Relaxed surfaces of IrO2 (P42/mnm)

Miller indices refer to the conventional cell with roughly a = 4.5 Å, c = 3.2 Å. A slab's termination, or an adsorbate's site, needn't be the most stable one. Unless it was free, the lattice is the bulk crystal's, which may come from another functional.

A (110) slab with CO added as an adsorbate (1 C, 12 Ir and 25 O atoms), relaxed in r2SCAN with the first 22 atoms held:
38
Lattice="6.3239 0 0 0 6.3457 0 0 0 23.094" pbc="T T F"
O 0 0 5.932
O 3.162 0 5.932
Ir 1.581 0 7.094
Ir 4.743 0 7.094
O 1.581 1.961 7.071
O 4.743 1.961 7.071
O 1.581 4.385 7.071
O 4.743 4.385 7.071
Ir 0 3.173 7.169
Ir 3.162 3.173 7.169
O 0 0 8.333
O 3.162 0 8.333
O 0 3.173 9.079
O 3.162 3.173 9.079
Ir 0 0 10.297
Ir 3.162 0 10.297
O 1.581 1.214 10.297
O 4.743 1.214 10.297
Ir 1.581 3.173 10.297
Ir 4.743 3.173 10.297
O 1.581 5.131 10.297
O 4.743 5.131 10.297
O 0 3.175 11.536
O 3.162 3.172 11.493
O 0.001 6.344 12.261
O 3.163 6.343 12.258
Ir 3.163 3.171 13.389
O 1.607 1.945 13.49
O 4.72 1.946 13.492
O 1.607 4.396 13.494
O 4.72 4.396 13.496
Ir 1.584 6.344 13.493
Ir 4.742 6.344 13.493
Ir 0.001 3.17 13.585
O 3.163 0 14.661
O 0.001 6.345 14.661
C 0.001 3.161 15.438
O -0.001 3.153 16.576

A (110) slab (12 Ir and 24 O atoms), relaxed in HSE06+D4 with the first 22 atoms held:
36
Lattice="6.3239 0 0 0 6.3457 0 0 0 23.094" pbc="T T F"
O 0 0 5.932
O 3.162 0 5.932
Ir 1.581 0 7.094
Ir 4.743 0 7.094
O 1.581 1.961 7.071
O 4.743 1.961 7.071
O 1.581 4.385 7.071
O 4.743 4.385 7.071
Ir 0 3.173 7.169
Ir 3.162 3.173 7.169
O 0 0 8.333
O 3.162 0 8.333
O 0 3.173 9.079
O 3.162 3.173 9.079
Ir 0 0 10.297
Ir 3.162 0 10.297
O 1.581 1.214 10.297
O 4.743 1.214 10.297
Ir 1.581 3.173 10.297
Ir 4.743 3.173 10.297
O 1.581 5.131 10.297
O 4.743 5.131 10.297
O 0 3.173 11.499
O 3.162 3.173 11.499
O 0 0 12.248
O 3.162 0 12.248
Ir 0 3.173 13.39
Ir 3.162 3.173 13.39
Ir 1.581 0 13.455
Ir 4.743 0 13.455
O 1.581 1.955 13.459
O 4.743 1.955 13.459
O 1.581 4.391 13.459
O 4.743 4.391 13.459
O 0 0 14.599
O 3.162 0 14.599

A (110) slab with H added as an adsorbate (1 H, 12 Ir and 24 O atoms), relaxed in HSE06+D4 with the first 22 atoms held:
37
Lattice="6.3239 0 0 0 6.3457 0 0 0 23.094" pbc="T T F"
O 0 0 5.932
O 3.162 0 5.932
Ir 1.581 0 7.094
Ir 4.743 0 7.094
O 1.581 1.961 7.071
O 4.743 1.961 7.071
O 1.581 4.385 7.071
O 4.743 4.385 7.071
Ir 0 3.173 7.169
Ir 3.162 3.173 7.169
O 0 0 8.333
O 3.162 0 8.333
O 0 3.173 9.079
O 3.162 3.173 9.079
Ir 0 0 10.297
Ir 3.162 0 10.297
O 1.581 1.214 10.297
O 4.743 1.214 10.297
Ir 1.581 3.173 10.297
Ir 4.743 3.173 10.297
O 1.581 5.131 10.297
O 4.743 5.131 10.297
O 0 3.122 11.5
O 3.162 3.121 11.495
O 3.162 0.035 12.227
O 0 0.03 12.267
Ir 0 3.225 13.397
Ir 3.162 3.217 13.382
Ir 1.617 0.04 13.451
Ir 4.707 0.04 13.451
O 1.583 2 13.497
O 4.741 2 13.497
O 1.587 4.431 13.458
O 4.737 4.431 13.458
O 3.162 0.038 14.609
O 0 6.302 14.732
H 0 0.65 15.396

A (110) slab with CO added as an adsorbate (1 C, 12 Ir and 25 O atoms), relaxed in HSE06+D4 with the first 22 atoms held:
38
Lattice="6.3239 0 0 0 6.3457 0 0 0 23.094" pbc="T T F"
O 0 0 5.932
O 3.162 0 5.932
Ir 1.581 0 7.094
Ir 4.743 0 7.094
O 1.581 1.961 7.071
O 4.743 1.961 7.071
O 1.581 4.385 7.071
O 4.743 4.385 7.071
Ir 0 3.173 7.169
Ir 3.162 3.173 7.169
O 0 0 8.333
O 3.162 0 8.333
O 0 3.173 9.079
O 3.162 3.173 9.079
Ir 0 0 10.297
Ir 3.162 0 10.297
O 1.581 1.214 10.297
O 4.743 1.214 10.297
Ir 1.581 3.173 10.297
Ir 4.743 3.173 10.297
O 1.581 5.131 10.297
O 4.743 5.131 10.297
O 0 3.173 11.513
O 3.162 3.173 11.486
O 3.162 0 12.245
O 0 0 12.25
O 1.603 1.943 13.447
O 4.721 1.943 13.447
Ir 3.162 3.173 13.368
O 1.603 4.402 13.447
O 4.721 4.402 13.447
Ir 1.582 0 13.454
Ir 4.742 0 13.454
Ir 0 3.173 13.521
O 0 0 14.606
O 3.162 0 14.602
C 0 3.171 15.386
O 0 3.169 16.515

A (110) slab with CH3 added as an adsorbate (1 C, 3 H, 12 Ir and 24 O atoms), relaxed in RPBE with the first 22 atoms held:
40
Lattice="6.3846 0 0 0 6.4574 0 0 0 23.2543" pbc="T T F"
O 0 0 5.927
O 3.192 0 5.927
O 1.596 2.002 7.05
O 4.788 2.002 7.05
O 1.596 4.456 7.05
O 4.788 4.456 7.05
Ir 1.596 0 7.104
Ir 4.788 0 7.104
Ir 0 3.229 7.183
Ir 3.192 3.229 7.183
O 0 0 8.375
O 3.192 0 8.375
O 0 3.229 9.134
O 3.192 3.229 9.134
Ir 0 0 10.377
Ir 3.192 0 10.377
O 1.596 1.239 10.377
O 4.788 1.239 10.377
Ir 1.596 3.229 10.377
Ir 4.788 3.229 10.377
O 1.596 5.219 10.377
O 4.788 5.219 10.377
O 0 3.231 11.592
O 3.192 3.228 11.615
O 0 6.455 12.38
O 3.192 6.454 12.381
Ir 1.596 0.001 13.649
Ir 4.789 0.001 13.65
Ir 3.192 3.23 13.568
O 1.598 1.998 13.69
O 4.786 1.998 13.692
O 1.599 4.461 13.705
O 4.785 4.46 13.707
Ir 0 3.227 13.76
O 0 0.013 14.824
O 3.192 0.007 14.831
C 0.004 3.236 15.841
H 0.897 2.714 16.207
H 5.498 2.712 16.212
H 0.004 4.276 16.19

A (110) slab with CH3 added as an adsorbate (1 C, 3 H, 12 Ir and 24 O atoms), relaxed in RPBE with the first 22 atoms held:
40
Lattice="6.3846 0 0 0 6.4574 0 0 0 23.2543" pbc="T T F"
O 0 0 5.927
O 3.192 0 5.927
O 1.596 2.002 7.05
O 4.788 2.002 7.05
O 1.596 4.456 7.05
O 4.788 4.456 7.05
Ir 1.596 0 7.104
Ir 4.788 0 7.104
Ir 0 3.229 7.183
Ir 3.192 3.229 7.183
O 0 0 8.375
O 3.192 0 8.375
O 0 3.229 9.134
O 3.192 3.229 9.134
Ir 0 0 10.377
Ir 3.192 0 10.377
O 1.596 1.239 10.377
O 4.788 1.239 10.377
Ir 1.596 3.229 10.377
Ir 4.788 3.229 10.377
O 1.596 5.219 10.377
O 4.788 5.219 10.377
O 0 3.197 11.619
O 3.192 3.214 11.62
O 0 0.01 12.404
O 3.192 0.018 12.382
Ir 1.632 0.013 13.648
Ir 4.753 0.013 13.648
Ir 3.192 3.242 13.58
Ir 0 3.251 13.578
O 1.596 2.014 13.744
O 4.788 2.014 13.744
O 1.603 4.471 13.723
O 4.782 4.471 13.723
O 3.192 0.003 14.857
O 0 6.363 14.942
H 0 1.569 16.239
C 0 0.467 16.263
H 0.901 0.117 16.785
H 5.483 0.117 16.785

A (110) slab with C added as an adsorbate (1 C, 12 Ir and 24 O atoms), relaxed in RPBE with the first 22 atoms held:
37
Lattice="6.3846 0 0 0 6.4574 0 0 0 23.2543" pbc="T T F"
O 0 0 5.927
O 3.192 0 5.927
O 1.596 2.002 7.05
O 4.788 2.002 7.05
O 1.596 4.456 7.05
O 4.788 4.456 7.05
Ir 1.596 0 7.104
Ir 4.788 0 7.104
Ir 0 3.229 7.183
Ir 3.192 3.229 7.183
O 0 0 8.375
O 3.192 0 8.375
O 0 3.229 9.134
O 3.192 3.229 9.134
Ir 0 0 10.377
Ir 3.192 0 10.377
O 1.596 1.239 10.377
O 4.788 1.239 10.377
Ir 1.596 3.229 10.377
Ir 4.788 3.229 10.377
O 1.596 5.219 10.377
O 4.788 5.219 10.377
O 0 3.229 11.596
O 3.192 3.226 11.607
O 0 0.001 12.378
O 3.192 0.001 12.377
Ir 3.191 3.229 13.537
Ir 1.593 0 13.644
Ir 4.79 0 13.644
O 1.603 1.989 13.671
O 4.78 1.989 13.669
O 1.603 4.468 13.669
O 4.78 4.468 13.666
Ir 6.383 3.228 14.01
O 3.192 6.456 14.822
O 6.384 6.456 14.828
C 6.382 3.228 15.716

A (110) slab with C added as an adsorbate (1 C, 12 Ir and 24 O atoms), relaxed in RPBE with the first 22 atoms held:
37
Lattice="6.3846 0 0 0 6.4574 0 0 0 23.2543" pbc="T T F"
O 0 0 5.927
O 3.192 0 5.927
O 1.596 2.002 7.05
O 4.788 2.002 7.05
O 1.596 4.456 7.05
O 4.788 4.456 7.05
Ir 1.596 0 7.104
Ir 4.788 0 7.104
Ir 0 3.229 7.183
Ir 3.192 3.229 7.183
O 0 0 8.375
O 3.192 0 8.375
O 0 3.229 9.134
O 3.192 3.229 9.134
Ir 0 0 10.377
Ir 3.192 0 10.377
O 1.596 1.239 10.377
O 4.788 1.239 10.377
Ir 1.596 3.229 10.377
Ir 4.788 3.229 10.377
O 1.596 5.219 10.377
O 4.788 5.219 10.377
O 0 3.227 11.625
O 3.192 3.229 11.627
O 3.192 0.001 12.323
O 0 0 12.389
Ir 0 3.23 13.584
Ir 3.193 3.23 13.58
Ir 1.559 0.001 13.704
Ir 4.826 0.001 13.701
O 1.587 2.012 13.746
O 4.798 2.011 13.745
O 1.587 4.447 13.746
O 4.798 4.447 13.745
O 3.194 0.002 14.792
C 0.001 0.008 15.105
O 0 0.021 16.289

A (110) slab (12 Ir and 24 O atoms), relaxed in RPBE with the first 22 atoms held:
36
Lattice="6.3846 0 0 0 6.4574 0 0 0 23.2543" pbc="T T F"
O 0 0 5.927
O 3.192 0 5.927
O 1.596 2.002 7.05
O 4.788 2.002 7.05
O 1.596 4.456 7.05
O 4.788 4.456 7.05
Ir 1.596 0 7.104
Ir 4.788 0 7.104
Ir 0 3.229 7.183
Ir 3.192 3.229 7.183
O 0 0 8.375
O 3.192 0 8.375
O 0 3.229 9.134
O 3.192 3.229 9.134
Ir 0 0 10.377
Ir 3.192 0 10.377
O 1.596 1.239 10.377
O 4.788 1.239 10.377
Ir 1.596 3.229 10.377
Ir 4.788 3.229 10.377
O 1.596 5.219 10.377
O 4.788 5.219 10.377
O 0 3.229 11.621
O 3.192 3.228 11.622
O 0 0 12.38
O 3.192 0 12.38
Ir 1.596 0 13.65
Ir 4.788 0 13.65
Ir 3.191 3.229 13.572
Ir 6.384 3.229 13.571
O 1.595 2.001 13.704
O 4.788 2.001 13.704
O 1.596 4.456 13.704
O 4.788 4.456 13.704
O 0 0 14.828
O 3.192 0 14.829

A (110) slab with S added as an adsorbate (12 Ir, 24 O and 1 S atoms), relaxed in RPBE with the first 22 atoms held:
37
Lattice="6.3846 0 0 0 6.4574 0 0 0 23.2543" pbc="T T F"
O 0 0 5.927
O 3.192 0 5.927
O 1.596 2.002 7.05
O 4.788 2.002 7.05
O 1.596 4.456 7.05
O 4.788 4.456 7.05
Ir 1.596 0 7.104
Ir 4.788 0 7.104
Ir 0 3.229 7.183
Ir 3.192 3.229 7.183
O 0 0 8.375
O 3.192 0 8.375
O 0 3.229 9.134
O 3.192 3.229 9.134
Ir 0 0 10.377
Ir 3.192 0 10.377
O 1.596 1.239 10.377
O 4.788 1.239 10.377
Ir 1.596 3.229 10.377
Ir 4.788 3.229 10.377
O 1.596 5.219 10.377
O 4.788 5.219 10.377
O 0 3.312 11.613
O 3.192 3.291 11.599
O 3.192 6.24 12.365
O 0 6.391 12.405
O 1.633 1.938 13.44
O 4.752 1.938 13.44
Ir 3.192 3.207 13.537
Ir 1.628 6.438 13.64
Ir 4.756 6.438 13.64
Ir 0 3.103 13.746
O 1.593 4.404 13.846
O 4.791 4.404 13.846
O 3.192 0.08 14.818
O 0 0.362 14.99
S 0 1.949 15.712

A (110) slab with S added as an adsorbate (12 Ir, 24 O and 1 S atoms), relaxed in RPBE with the first 22 atoms held:
37
Lattice="6.3846 0 0 0 6.4574 0 0 0 23.2543" pbc="T T F"
O 0 0 5.927
O 3.192 0 5.927
O 1.596 2.002 7.05
O 4.788 2.002 7.05
O 1.596 4.456 7.05
O 4.788 4.456 7.05
Ir 1.596 0 7.104
Ir 4.788 0 7.104
Ir 0 3.229 7.183
Ir 3.192 3.229 7.183
O 0 0 8.375
O 3.192 0 8.375
O 0 3.229 9.134
O 3.192 3.229 9.134
Ir 0 0 10.377
Ir 3.192 0 10.377
O 1.596 1.239 10.377
O 4.788 1.239 10.377
Ir 1.596 3.229 10.377
Ir 4.788 3.229 10.377
O 1.596 5.219 10.377
O 4.788 5.219 10.377
O 0 3.229 11.637
O 3.192 3.229 11.601
O 0 0 12.367
O 3.192 0 12.368
Ir 3.192 3.229 13.544
Ir 1.596 0 13.627
Ir 4.788 0 13.627
O 1.605 1.993 13.627
O 4.779 1.993 13.627
O 1.605 4.465 13.627
O 4.779 4.465 13.627
Ir 0 3.229 13.763
O 0 0 14.807
O 3.192 0 14.807
S 0 3.229 15.933
